Relaxed structures from a DFT study of these cases:
- N in place of one Al atom in the top plane of the Al/Ir-terminated IrAl(110) surface
- N in place of one Al atom 4.4 Å below the Al/Ir-terminated IrAl(110) surface

They can include metastable forms, forms that only their symmetry keeps from distorting, and reference structures, such as a clean host or a free molecule. Many lattices were held, and may come from another functional. Learned potentials proposed many of the starting structures, and made any amorphous part.

A slab (23 Al, 24 Ir and 1 N atoms), relaxed in rev-vdW-DF2 with the first 16 atoms held:
48
Lattice="7.3646 0 0 -2.4549 6.9434 0 0 0 24.1" pbc="T T F"
Al 3.682 0 5.5
Ir 6.137 0.868 5.5
Al 1.227 1.736 5.5
Ir 3.682 2.604 5.5
Al -1.227 3.472 5.5
Ir 1.227 4.34 5.5
Al 3.682 5.207 5.5
Ir -1.227 6.075 5.5
Al 0 0 7.626
Ir 2.455 0.868 7.626
Al 4.91 1.736 7.626
Ir 0 2.604 7.626
Al 2.455 3.472 7.626
Ir 4.91 4.34 7.626
Al 0 5.207 7.626
Ir 2.455 6.075 7.626
Al 3.681 0.001 9.736
Ir 6.135 0.87 9.746
Al 1.226 1.734 9.738
Al -1.228 3.472 9.736
Al 3.684 5.209 9.738
Ir 3.68 2.606 9.753
Ir 1.227 4.34 9.758
Ir -1.223 6.073 9.753
Ir 2.447 0.854 11.856
Al 4.904 1.741 11.892
Ir -0.009 2.596 11.851
Al 2.448 3.478 11.892
Ir 4.922 4.353 11.856
Al 0.004 5.206 11.915
Ir 2.46 6.088 11.851
Al -2.445 6.937 11.89
Ir 6.153 0.857 13.943
Ir 3.678 2.608 13.892
Al 3.683 0.009 14.049
Al 1.234 1.763 14.002
Al 6.129 3.469 14.049
Ir 1.203 4.358 13.952
Al 3.66 5.193 14.002
Ir -1.237 6.083 14.017
Ir 2.512 1.066 16.011
Ir 0.034 2.58 16.004
Ir 4.745 4.223 16.012
Ir 2.49 6.052 16.004
Al -0.016 5.22 16.178
Al -2.35 6.871 16.255
Al 5.207 1.527 16.369
N 3.657 2.624 16.591

A slab (23 Al, 24 Ir and 1 N atoms), relaxed in rev-vdW-DF2 with the first 16 atoms held:
48
Lattice="7.3646 0 0 -2.4549 6.9434 0 0 0 24.1" pbc="T T F"
Al 3.682 0 5.5
Ir 6.137 0.868 5.5
Al 1.227 1.736 5.5
Ir 3.682 2.604 5.5
Al -1.227 3.472 5.5
Ir 1.227 4.34 5.5
Al 3.682 5.207 5.5
Ir -1.227 6.075 5.5
Al 0 0 7.626
Ir 2.455 0.868 7.626
Al 4.91 1.736 7.626
Ir 0 2.604 7.626
Al 2.455 3.472 7.626
Ir 4.91 4.34 7.626
Al 0 5.207 7.626
Ir 2.455 6.075 7.626
Al 3.68 0.004 9.737
Al 1.227 1.735 9.73
Al -1.223 3.47 9.737
Al 3.684 5.21 9.723
Ir 6.136 0.873 9.75
Ir 3.68 2.605 9.761
Ir 1.229 4.338 9.761
Ir -1.222 6.076 9.75
Ir 4.912 4.348 11.836
Ir 2.462 6.08 11.836
Ir 2.437 0.87 11.865
Al 4.901 1.741 11.913
Ir 0.008 2.587 11.864
Al 2.453 3.47 11.916
Al 0.008 5.201 11.913
Al 4.909 6.941 11.894
Al 3.667 0.005 13.952
Ir 6.137 0.821 13.967
Ir 3.715 2.61 13.978
Al -1.218 3.459 13.952
Ir 1.221 4.373 13.979
Al 3.658 5.174 13.999
Ir -1.272 6.06 13.967
Al 1.253 1.773 14.092
Ir 2.543 0.769 15.987
Ir -0.124 2.653 15.988
Ir 4.9 4.366 16.056
Ir 2.482 6.076 16.056
Al 4.894 1.769 16.219
Al 0.035 5.205 16.219
Al 0.169 0.24 16.438
N 4.055 5.736 17.146

A slab (23 Al, 24 Ir and 1 N atoms), relaxed in rev-vdW-DF2 with the first 16 atoms held:
48
Lattice="7.3646 0 0 -2.4549 6.9434 0 0 0 24.1" pbc="T T F"
Al 3.682 0 5.5
Ir 6.137 0.868 5.5
Al 1.227 1.736 5.5
Ir 3.682 2.604 5.5
Al -1.227 3.472 5.5
Ir 1.227 4.34 5.5
Al 3.682 5.207 5.5
Ir -1.227 6.075 5.5
Al 0 0 7.626
Ir 2.455 0.868 7.626
Al 4.91 1.736 7.626
Ir 0 2.604 7.626
Al 2.455 3.472 7.626
Ir 4.91 4.34 7.626
Al 0 5.207 7.626
Ir 2.455 6.075 7.626
Ir 6.129 0.858 9.737
Ir 3.676 2.593 9.738
Al 6.134 3.467 9.745
Ir 1.229 4.344 9.743
Ir -1.223 6.078 9.743
Al 1.227 6.942 9.73
Al 1.212 1.741 9.758
Al 3.693 5.195 9.758
Ir 2.473 0.852 11.842
Ir -0.003 2.591 11.841
Ir 4.901 4.331 11.841
Ir 2.435 6.086 11.842
Al 7.353 0 11.891
Al 4.934 1.768 11.916
Al 2.46 3.461 11.892
Al -0.028 5.166 11.908
Al 1.236 1.708 13.93
Ir 1.201 4.296 13.928
Al 3.655 5.204 13.931
Ir -1.258 6.036 13.927
Ir 6.133 0.907 13.968
Ir 3.723 2.612 13.968
Al 1.219 6.929 14.01
Ir 2.36 0.906 15.989
Ir 0.02 2.683 15.984
Ir 4.982 4.38 15.984
Ir 2.525 5.997 15.989
Al 0.066 5.299 16.085
Al 7.355 0.002 16.196
Al 4.743 1.497 16.238
Al 2.463 3.462 16.198
N 5.725 2.883 16.983

A slab (23 Al, 24 Ir and 1 N atoms), relaxed in rev-vdW-DF2 with the first 16 atoms held:
48
Lattice="7.3646 0 0 -2.4549 6.9434 0 0 0 24.1" pbc="T T F"
Al 3.682 0 5.5
Ir 6.137 0.868 5.5
Al 1.227 1.736 5.5
Ir 3.682 2.604 5.5
Al -1.227 3.472 5.5
Ir 1.227 4.34 5.5
Al 3.682 5.207 5.5
Ir -1.227 6.075 5.5
Al 0 0 7.626
Ir 2.455 0.868 7.626
Al 4.91 1.736 7.626
Ir 0 2.604 7.626
Al 2.455 3.472 7.626
Ir 4.91 4.34 7.626
Al 0 5.207 7.626
Ir 2.455 6.075 7.626
Ir 6.13 0.878 9.729
Al 1.201 1.698 9.714
Ir 3.669 2.614 9.736
Al 6.133 3.476 9.732
Ir 1.242 4.331 9.736
Ir -1.215 6.072 9.729
Al 1.233 6.941 9.732
Al 3.715 5.254 9.784
Ir 2.45 0.88 11.812
Al 4.907 1.761 11.842
Ir 0.012 2.603 11.812
Ir 4.946 4.366 11.847
Al 0.024 5.213 11.842
Ir 2.467 6.118 11.847
Al 2.495 3.528 11.894
N 0.674 0.954 12.992
Ir 6.163 0.918 13.895
Ir -1.19 6.117 13.895
Al 3.718 0.084 14.04
Ir 3.761 2.665 13.957
Al -1.161 3.534 14.04
Ir 1.259 4.435 13.957
Al 3.72 5.262 13.978
Al 1.405 1.988 14.306
Ir 4.975 4.456 16.011
Ir 2.542 6.176 16.011
Ir 2.562 0.935 16.121
Ir 0.027 2.728 16.121
Al 0.075 0.106 16.33
Al 4.993 1.828 16.275
Al 2.538 3.59 16.349
Al 0.058 5.318 16.274
